Relaxed structures from a DFT study of BO adsorbed on Al/Sc-terminated Al3Sc(111)

They can include metastable forms and reference structures, such as a clean host or a free molecule. Learned potentials proposed many of the starting structures, and made any amorphous part.

A slab (Al48BOSc16), relaxed in rev-vdW-DF2 with the first 32 atoms held:
66
Lattice="11.5808 0 0 -5.7904 10.0292 0 0 0 22.5" pbc="T T F"
Sc 0 0 6
Al 2.895 0 6
Sc 5.79 0 6
Al 8.686 0 6
Al -1.448 2.507 6
Al 1.448 2.507 6
Al 4.343 2.507 6
Al 7.238 2.507 6
Sc -2.895 5.015 6
Al 0 5.015 6
Sc 2.895 5.015 6
Al 5.79 5.015 6
Al -4.343 7.522 6
Al -1.448 7.522 6
Al 1.448 7.522 6
Al 4.343 7.522 6
Al 1.448 0.836 8.364
Al 4.343 0.836 8.364
Al 7.238 0.836 8.364
Al 10.133 0.836 8.364
Sc 0 3.343 8.364
Al 2.895 3.343 8.364
Sc 5.79 3.343 8.364
Al 8.686 3.343 8.364
Al -1.448 5.85 8.364
Al 1.448 5.85 8.364
Al 4.343 5.85 8.364
Al 7.238 5.85 8.364
Sc -2.895 8.358 8.364
Al 0 8.358 8.364
Sc 2.895 8.358 8.364
Al 5.79 8.358 8.364
Sc 2.893 1.683 10.705
Sc 8.684 1.684 10.705
Sc 0 6.682 10.73
Sc 5.787 6.693 10.719
Al -0.001 1.713 10.767
Al 5.789 1.694 10.793
Al -1.424 4.17 10.759
Al 1.419 4.166 10.76
Al 4.369 4.171 10.76
Al 7.204 4.169 10.766
Al -2.903 6.718 10.758
Al 2.901 6.71 10.752
Al -4.318 9.183 10.762
Al -1.453 9.19 10.817
Al 1.445 9.193 10.814
Al 4.303 9.18 10.772
Sc 11.576 0.001 13.053
Sc 2.897 5.008 13.055
Sc 8.682 5.01 13.052
Al 4.353 2.571 13.201
Al 7.235 2.561 13.218
Al -0.005 4.976 13.219
Al -1.483 7.442 13.215
Al 1.48 7.443 13.219
Al -4.319 7.538 13.24
Al 4.323 7.53 13.247
Al -2.956 10.02 13.162
Al 2.936 10.023 13.168
Sc 5.786 0.05 13.285
Al -1.427 2.532 13.251
Al 1.427 2.518 13.253
Al 5.786 5.007 13.257
B 0.041 8.185 14.779
O -0.011 9.335 15.316

A slab (Al48BOSc16), relaxed in rev-vdW-DF2 with the first 32 atoms held:
66
Lattice="11.5808 0 0 -5.7904 10.0292 0 0 0 22.5" pbc="T T F"
Sc 0 0 6
Al 2.895 0 6
Sc 5.79 0 6
Al 8.686 0 6
Al -1.448 2.507 6
Al 1.448 2.507 6
Al 4.343 2.507 6
Al 7.238 2.507 6
Sc -2.895 5.015 6
Al 0 5.015 6
Sc 2.895 5.015 6
Al 5.79 5.015 6
Al -4.343 7.522 6
Al -1.448 7.522 6
Al 1.448 7.522 6
Al 4.343 7.522 6
Al 1.448 0.836 8.364
Al 4.343 0.836 8.364
Al 7.238 0.836 8.364
Al 10.133 0.836 8.364
Sc 0 3.343 8.364
Al 2.895 3.343 8.364
Sc 5.79 3.343 8.364
Al 8.686 3.343 8.364
Al -1.448 5.85 8.364
Al 1.448 5.85 8.364
Al 4.343 5.85 8.364
Al 7.238 5.85 8.364
Sc -2.895 8.358 8.364
Al 0 8.358 8.364
Sc 2.895 8.358 8.364
Al 5.79 8.358 8.364
Al 0.036 1.616 10.679
Sc 2.916 1.652 10.716
Al 5.767 1.655 10.711
Al -1.459 4.236 10.711
Sc 0.004 6.71 10.698
Sc 5.765 6.705 10.679
Al 1.39 4.143 10.809
Al 4.361 4.166 10.769
Al 7.186 4.182 10.815
Al -2.915 6.679 10.834
Al 2.878 6.729 10.768
Al -1.509 9.147 10.755
Al -4.335 9.172 10.794
Al 1.459 9.194 10.764
Al 4.292 9.186 10.805
Sc 8.686 1.713 10.867
Al -0.857 2.728 12.892
Sc 2.883 5.027 13.05
Sc -0.072 9.985 13.027
Sc 11.536 0.032 13.117
Al 6.84 2.566 13.195
Sc 8.691 4.742 13.244
Al 5.716 5.083 13.174
Al 4.327 7.525 13.239
Al -2.94 9.926 13.246
Al 4.277 2.499 13.281
Al 0.034 5.157 13.319
Al -1.52 7.481 13.265
Al 1.429 7.526 13.252
Al 7.234 7.478 13.257
Al 2.818 9.861 13.301
Al 1.644 2.435 13.396
B 8.936 1.972 13.693
O 8.195 2.954 14.417

A slab (Al48BOSc16), relaxed in rev-vdW-DF2 with the first 32 atoms held:
66
Lattice="11.5808 0 0 -5.7904 10.0292 0 0 0 22.5" pbc="T T F"
Sc 0 0 6
Al 2.895 0 6
Sc 5.79 0 6
Al 8.686 0 6
Al -1.448 2.507 6
Al 1.448 2.507 6
Al 4.343 2.507 6
Al 7.238 2.507 6
Sc -2.895 5.015 6
Al 0 5.015 6
Sc 2.895 5.015 6
Al 5.79 5.015 6
Al -4.343 7.522 6
Al -1.448 7.522 6
Al 1.448 7.522 6
Al 4.343 7.522 6
Al 1.448 0.836 8.364
Al 4.343 0.836 8.364
Al 7.238 0.836 8.364
Al 10.133 0.836 8.364
Sc 0 3.343 8.364
Al 2.895 3.343 8.364
Sc 5.79 3.343 8.364
Al 8.686 3.343 8.364
Al -1.448 5.85 8.364
Al 1.448 5.85 8.364
Al 4.343 5.85 8.364
Al 7.238 5.85 8.364
Sc -2.895 8.358 8.364
Al 0 8.358 8.364
Sc 2.895 8.358 8.364
Al 5.79 8.358 8.364
Sc 2.885 1.667 10.706
Sc 8.688 1.675 10.73
Sc -0.012 6.681 10.705
Sc 5.781 6.686 10.719
Al -0.004 1.703 10.761
Al 5.791 1.678 10.817
Al -1.429 4.164 10.758
Al 1.41 4.159 10.767
Al 4.363 4.163 10.761
Al 7.206 4.171 10.757
Al -2.904 6.722 10.766
Al 2.886 6.727 10.772
Al -4.323 9.175 10.76
Al -1.468 9.184 10.793
Al 1.446 9.196 10.814
Al 4.323 9.177 10.753
Sc -2.893 5.021 13.049
Sc 0.005 0 13.058
Sc 2.892 5.017 13.053
Al 8.77 0.007 13.215
Al -1.417 2.532 13.217
Al 4.321 2.564 13.163
Al 7.293 2.578 13.221
Al 5.789 4.987 13.239
Al -1.496 7.497 13.219
Al 1.473 7.488 13.168
Al 4.324 7.534 13.248
Al -2.946 9.988 13.201
Al 1.428 2.518 13.256
Al -0.012 4.985 13.253
Al -4.339 7.53 13.257
Sc -0.045 10.008 13.283
B 7.406 0.885 14.78
O 6.393 0.34 15.318

A slab (Al48BOSc16), relaxed in rev-vdW-DF2 with the first 32 atoms held:
66
Lattice="11.5808 0 0 -5.7904 10.0292 0 0 0 22.5" pbc="T T F"
Sc 0 0 6
Al 2.895 0 6
Sc 5.79 0 6
Al 8.686 0 6
Al -1.448 2.507 6
Al 1.448 2.507 6
Al 4.343 2.507 6
Al 7.238 2.507 6
Sc -2.895 5.015 6
Al 0 5.015 6
Sc 2.895 5.015 6
Al 5.79 5.015 6
Al -4.343 7.522 6
Al -1.448 7.522 6
Al 1.448 7.522 6
Al 4.343 7.522 6
Al 1.448 0.836 8.364
Al 4.343 0.836 8.364
Al 7.238 0.836 8.364
Al 10.133 0.836 8.364
Sc 0 3.343 8.364
Al 2.895 3.343 8.364
Sc 5.79 3.343 8.364
Al 8.686 3.343 8.364
Al -1.448 5.85 8.364
Al 1.448 5.85 8.364
Al 4.343 5.85 8.364
Al 7.238 5.85 8.364
Sc -2.895 8.358 8.364
Al 0 8.358 8.364
Sc 2.895 8.358 8.364
Al 5.79 8.358 8.364
Sc 2.883 1.665 10.736
Sc 8.692 1.661 10.705
Al 4.309 4.163 10.704
Sc 0.023 6.688 10.697
Al -4.341 9.207 10.717
Al -0.012 1.718 10.757
Al 5.786 1.707 10.779
Al -1.444 4.183 10.782
Al 1.398 4.159 10.759
Al 7.235 4.153 10.769
Al -2.886 6.726 10.815
Al 2.904 6.718 10.765
Sc 5.808 6.674 10.792
Al -1.465 9.176 10.765
Al 1.488 9.175 10.759
Al 4.324 9.172 10.765
Sc -0.003 0.028 13.032
Sc 2.855 5 13.04
Sc 0.021 10.018 13.046
Al 5.662 4.744 13.123
Sc 8.653 5.045 13.139
Al 7.266 2.438 13.225
Al -1.437 2.535 13.248
Al -0.022 5.003 13.242
Al -1.362 7.548 13.171
Al 1.495 7.539 13.243
Al 4.353 7.536 13.249
Al 2.902 9.995 13.24
Al 1.406 2.529 13.254
Al 4.299 2.455 13.267
Al -4.272 7.699 13.255
Al -2.881 10.017 13.262
B 6.69 5.693 14.624
O 7.644 6.527 14.863
